Relaxed structures: P63/mmc MoS2(0001) on Pnma YCrO3(110)

6 cells of MoS2(0001) on 1 of YCrO3(110), with [1-100] along [001]; the film is strained by −2.0% and −5.0% in the plane and +2.3% along its normal. The learned potential PET-MAD placed the film on the substrate, for up to three pairs of terminations. DFT then relaxed up to 6 Å on each side of the interface, with the rest of the substrate held and the rest of the film rigid, and the same atoms of each slab alone.

The interface (18 Cr, 24 Mo, 54 O, 48 S and 18 Y atoms), relaxed in r2SCAN+rVV10:
162
Lattice="5.2268 0 0 0 9.3357 0 0 0 57.6" pbc="T T F"
O 2.012 0.213 6.545
Y 2.701 2.311 6.512
O 4.929 2.244 6.628
O 3.347 4.389 6.986
Cr 5.004 3.826 7.7
Cr 2.569 8.397 7.8
O 1.651 2.712 8.348
Y 0.214 0.904 8.438
O 0.524 5.33 8.486
O 3.489 7.09 8.706
O 0.995 8.165 8.82
O 3.304 0.484 8.909
Y 2.624 5.008 8.99
O 4.256 3.02 9.285
Cr 5.185 6.779 9.693
Cr 2.661 2.093 9.94
O 1.068 1.116 10.514
Y 2.512 8.466 10.708
O 2.072 3.731 10.835
O 4.188 5.478 10.905
O 1.552 6.435 10.954
O 4.674 8.172 11.108
Y 5.143 3.454 11.289
O 3.653 1.46 11.48
Cr 0 0.481 12.074
Cr 2.613 5.148 12.074
O 1.606 8.839 12.715
Y 0.095 6.888 12.883
O 0.557 2.113 13.029
O 3.621 3.832 13.176
O 1.008 4.828 13.198
O 3.171 6.548 13.345
Y 2.709 1.773 13.491
O 4.219 9.158 13.659
Cr 0 3.512 14.301
Cr 2.613 8.18 14.301
O 1.008 7.203 14.943
Y 2.518 5.252 15.11
O 2.056 0.477 15.256
O 4.219 2.196 15.403
O 1.606 3.192 15.425
O 4.67 4.912 15.572
Y 5.132 0.137 15.718
O 3.621 7.522 15.886
Cr 2.613 1.876 16.528
Cr 0 6.544 16.528
O 1.606 5.567 17.17
Y 0.095 3.616 17.337
O 0.557 8.176 17.483
O 3.621 0.56 17.63
O 1.008 1.556 17.653
O 3.171 3.276 17.799
Y 2.709 7.837 17.945
O 4.219 5.886 18.113
Cr 0 0.24 18.755
Cr 2.613 4.908 18.755
O 1.008 3.931 19.397
Y 2.518 1.98 19.564
O 2.056 6.54 19.71
O 4.219 8.26 19.857
O 1.606 9.256 19.88
O 4.67 1.64 20.027
Y 5.132 6.201 20.173
O 3.621 4.25 20.34
Cr 5.218 3.275 20.989
Cr 2.614 7.936 20.99
O 1.588 2.299 21.617
Y 0.078 0.311 21.764
O 0.536 4.907 21.933
O 3.661 6.646 22.08
O 1.022 7.616 22.114
O 3.148 0.02 22.237
Y 2.686 4.612 22.354
O 4.181 2.614 22.551
Cr 2.598 1.642 23.165
Cr 0.046 6.311 23.285
O 0.976 0.726 23.8
Y 2.598 8.011 24.04
O 1.975 3.287 24.183
O 4.208 4.924 24.24
O 1.732 5.952 24.227
O 4.728 7.719 24.507
O 3.648 0.959 24.736
Y 5.023 2.841 24.653
Cr 2.708 4.638 25.268
Cr 0.184 9.287 25.323
O 1.795 8.639 26.011
O 0.487 1.581 26.371
O 3.438 3.38 26.382
Y 2.575 1.344 26.618
S 1.52 3.264 29.136
S 4.14 4.823 29.128
S 1.528 6.374 29.126
S 4.133 7.933 29.127
S 1.523 0.139 29.167
S 4.133 1.697 29.156
Mo 4.992 0.143 30.742
Mo 4.994 3.267 30.727
Mo 2.388 4.818 30.723
Mo 4.999 6.376 30.724
Mo 2.39 7.922 30.735
Mo 2.377 1.709 30.751
S 1.523 0.142 32.336
S 4.137 1.709 32.333
S 1.517 3.272 32.328
S 4.137 4.821 32.32
S 1.523 6.367 32.322
S 4.137 7.922 32.332
S 4.967 0.15 35.459
S 2.353 1.706 35.459
S 4.967 3.262 35.459
S 2.353 4.817 35.459
S 4.967 6.373 35.459
S 2.353 7.929 35.459
Mo 1.492 0.149 37.049
Mo 4.106 1.705 37.049
Mo 1.492 3.261 37.049
Mo 4.106 4.817 37.049
Mo 1.492 6.373 37.049
Mo 4.106 7.929 37.049
S 4.967 0.15 38.64
S 2.354 1.706 38.64
S 4.967 3.262 38.64
S 2.354 4.818 38.64
S 4.967 6.374 38.64
S 2.354 7.93 38.64
S 1.488 0.15 41.799
S 4.102 1.706 41.799
S 1.488 3.262 41.799
S 4.102 4.817 41.799
S 1.488 6.373 41.799
S 4.102 7.929 41.799
Mo 4.962 0.148 43.388
Mo 2.348 1.704 43.388
Mo 4.962 3.26 43.388
Mo 2.348 4.816 43.388
Mo 4.962 6.372 43.388
Mo 2.348 7.928 43.388
S 1.487 0.149 44.978
S 4.1 1.705 44.978
S 1.487 3.261 44.978
S 4.1 4.817 44.978
S 1.487 6.372 44.978
S 4.1 7.928 44.978
S 4.915 0.148 48.015
S 2.302 1.704 48.015
S 4.915 3.26 48.015
S 2.302 4.816 48.015
S 4.915 6.372 48.015
S 2.302 7.928 48.015
Mo 1.443 0.146 49.606
Mo 4.056 1.702 49.606
Mo 1.443 3.258 49.606
Mo 4.056 4.814 49.606
Mo 1.443 6.37 49.606
Mo 4.056 7.926 49.606
S 4.917 0.148 51.198
S 2.304 1.704 51.198
S 4.917 3.26 51.198
S 2.304 4.816 51.198
S 4.917 6.372 51.198
S 2.304 7.928 51.198

The strained slab of P63/mmc MoS2(0001) alone (24 Mo and 48 S atoms), relaxed in r2SCAN+rVV10:
72
Lattice="5.2268 0 0 0 9.3357 0 0 0 35.84" pbc="T T F"
S 1.498 0.15 6.906
S 4.111 1.706 6.906
S 1.498 3.262 6.906
S 4.111 4.818 6.905
S 1.498 6.374 6.905
S 4.111 7.93 6.906
Mo 4.972 0.151 8.497
Mo 2.359 1.706 8.497
Mo 4.972 3.263 8.497
Mo 2.359 4.819 8.497
Mo 4.972 6.374 8.497
Mo 2.359 7.93 8.497
S 1.497 0.15 10.089
S 4.111 1.706 10.089
S 1.497 3.262 10.089
S 4.111 4.818 10.089
S 1.497 6.374 10.089
S 4.111 7.93 10.089
S 4.924 0.151 13.16
S 2.31 1.707 13.16
S 4.924 3.263 13.16
S 2.31 4.819 13.16
S 4.924 6.375 13.16
S 2.31 7.931 13.16
Mo 1.45 0.151 14.75
Mo 4.063 1.707 14.75
Mo 1.45 3.263 14.75
Mo 4.063 4.819 14.75
Mo 1.45 6.375 14.75
Mo 4.063 7.931 14.75
S 4.924 0.152 16.341
S 2.311 1.708 16.341
S 4.924 3.264 16.341
S 2.311 4.82 16.341
S 4.924 6.376 16.341
S 2.311 7.932 16.341
S 1.445 0.151 19.5
S 4.059 1.707 19.5
S 1.445 3.263 19.5
S 4.059 4.819 19.5
S 1.445 6.375 19.5
S 4.059 7.931 19.5
Mo 4.919 0.15 21.089
Mo 2.306 1.706 21.089
Mo 4.919 3.262 21.089
Mo 2.306 4.818 21.089
Mo 4.919 6.374 21.089
Mo 2.306 7.93 21.089
S 1.444 0.15 22.679
S 4.058 1.706 22.679
S 1.444 3.262 22.679
S 4.058 4.818 22.679
S 1.444 6.374 22.679
S 4.058 7.93 22.679
S 4.873 0.15 25.716
S 2.259 1.706 25.716
S 4.873 3.262 25.716
S 2.259 4.818 25.716
S 4.873 6.374 25.716
S 2.259 7.93 25.716
Mo 1.4 0.148 27.307
Mo 4.013 1.704 27.307
Mo 1.4 3.26 27.307
Mo 4.013 4.816 27.307
Mo 1.4 6.372 27.307
Mo 4.013 7.928 27.307
S 4.874 0.15 28.899
S 2.261 1.706 28.899
S 4.874 3.262 28.899
S 2.261 4.818 28.899
S 4.874 6.374 28.899
S 2.261 7.93 28.899

The interface (18 Cr, 24 Mo, 54 O, 48 S and 18 Y atoms), relaxed in r2SCAN+rVV10:
162
Lattice="5.2268 0 0 0 9.3357 0 0 0 60.48" pbc="T T F"
O 2.078 7.225 7.926
O 4.452 8.883 8.33
Y 0.064 6.874 8.394
O 4.149 4.808 8.461
Cr 2.823 8.339 9.134
Cr 0.113 3.844 9.399
O 1.427 2.614 9.599
Y 0.035 0.773 9.966
O 0.78 5.459 10.149
O 1.074 8.145 10.344
O 3.078 0.525 10.386
Y 2.896 5.063 10.429
O 3.722 7.095 10.35
O 4.172 3.048 10.71
Cr 2.528 2.13 11.324
Cr 0.091 6.798 11.432
O 0.974 1.17 12.033
O 2.039 3.777 12.242
Y 2.527 8.548 12.199
O 4.239 5.434 12.464
O 1.613 6.509 12.597
O 4.68 8.199 12.668
Y 5.113 3.379 12.807
O 3.603 1.457 12.961
Cr 0 0.481 13.612
Cr 2.613 5.148 13.612
O 1.606 8.839 14.254
Y 0.095 6.888 14.421
O 0.557 2.113 14.567
O 3.621 3.832 14.714
O 1.008 4.828 14.737
O 3.171 6.548 14.883
Y 2.709 1.773 15.029
O 4.219 9.158 15.197
Cr 0 3.512 15.839
Cr 2.613 8.18 15.839
O 1.008 7.203 16.481
Y 2.518 5.252 16.648
O 2.056 0.477 16.794
O 4.219 2.196 16.941
O 1.606 3.192 16.964
O 4.67 4.912 17.111
Y 5.132 0.137 17.257
O 3.621 7.522 17.424
Cr 2.613 1.876 18.066
Cr 0 6.544 18.066
O 1.606 5.567 18.708
Y 0.095 3.616 18.876
O 0.557 8.176 19.022
O 3.621 0.56 19.169
O 1.008 1.556 19.191
O 3.171 3.276 19.338
Y 2.709 7.837 19.484
O 4.219 5.886 19.651
Cr 0 0.24 20.293
Cr 2.613 4.908 20.293
O 1.008 3.931 20.935
Y 2.518 1.98 21.103
O 2.056 6.54 21.249
O 4.219 8.26 21.396
O 1.606 9.256 21.418
O 4.67 1.64 21.565
Y 5.132 6.201 21.711
O 3.621 4.25 21.879
Cr 0.001 3.27 22.508
Cr 2.616 7.942 22.546
O 1.612 2.273 23.168
Y 0.097 0.367 23.321
O 0.535 4.901 23.47
O 3.616 6.602 23.573
O 0.99 7.644 23.681
Y 2.695 4.552 23.913
O 3.184 9.302 23.866
O 4.24 2.604 24.071
Cr 5.168 6.292 24.711
Cr 2.688 1.641 24.791
O 1.03 0.692 25.456
O 2.095 3.248 25.656
Y 2.388 8.027 25.67
O 4.17 4.97 25.789
O 1.57 5.95 25.762
O 4.519 7.667 26.023
Y 5.195 2.992 26.114
O 3.774 1.166 26.383
Cr 5.174 9.242 26.761
Cr 2.472 4.752 26.94
O 1.208 8.199 27.599
O 0.843 4.212 27.778
Y 0.028 6.212 27.759
O 3.17 5.904 28.154
S 2.448 1.293 30.61
S 5.064 2.842 30.614
S 2.452 4.394 30.623
S 5.077 5.963 30.647
S 2.452 7.522 30.618
S 5.062 9.079 30.613
Mo 4.2 1.294 32.21
Mo 1.589 2.848 32.213
Mo 4.201 4.394 32.21
Mo 1.61 5.96 32.218
Mo 4.199 7.528 32.214
Mo 1.59 9.072 32.21
S 2.45 1.291 33.804
S 5.063 2.845 33.805
S 2.456 4.399 33.81
S 5.068 5.96 33.798
S 2.454 7.522 33.811
S 5.065 9.077 33.804
S 4.224 1.293 36.935
S 1.61 2.849 36.935
S 4.224 4.405 36.935
S 1.61 5.96 36.935
S 4.224 7.516 36.935
S 1.61 9.072 36.935
Mo 2.471 1.292 38.525
Mo 5.084 2.848 38.525
Mo 2.471 4.404 38.525
Mo 5.084 5.96 38.525
Mo 2.471 7.516 38.525
Mo 5.084 9.072 38.525
S 4.223 1.294 40.116
S 1.61 2.85 40.116
S 4.223 4.405 40.116
S 1.61 5.961 40.116
S 4.223 7.517 40.116
S 1.61 9.073 40.116
S 2.475 1.293 43.275
S 5.089 2.849 43.275
S 2.475 4.405 43.275
S 5.089 5.961 43.275
S 2.475 7.516 43.275
S 5.089 9.072 43.275
Mo 4.228 1.292 44.864
Mo 1.615 2.847 44.864
Mo 4.228 4.403 44.864
Mo 1.615 5.959 44.864
Mo 4.228 7.515 44.864
Mo 1.615 9.071 44.864
S 2.476 1.292 46.454
S 5.09 2.848 46.454
S 2.476 4.404 46.454
S 5.09 5.96 46.454
S 2.476 7.516 46.454
S 5.09 9.072 46.454
S 4.275 1.291 49.491
S 1.661 2.847 49.491
S 4.275 4.403 49.491
S 1.661 5.959 49.491
S 4.275 7.515 49.491
S 1.661 9.071 49.491
Mo 2.521 1.289 51.082
Mo 5.134 2.845 51.082
Mo 2.521 4.401 51.082
Mo 5.134 5.957 51.082
Mo 2.521 7.513 51.082
Mo 5.134 9.069 51.082
S 4.273 1.291 52.674
S 1.659 2.847 52.674
S 4.273 4.403 52.674
S 1.659 5.959 52.674
S 4.273 7.515 52.674
S 1.659 9.071 52.674
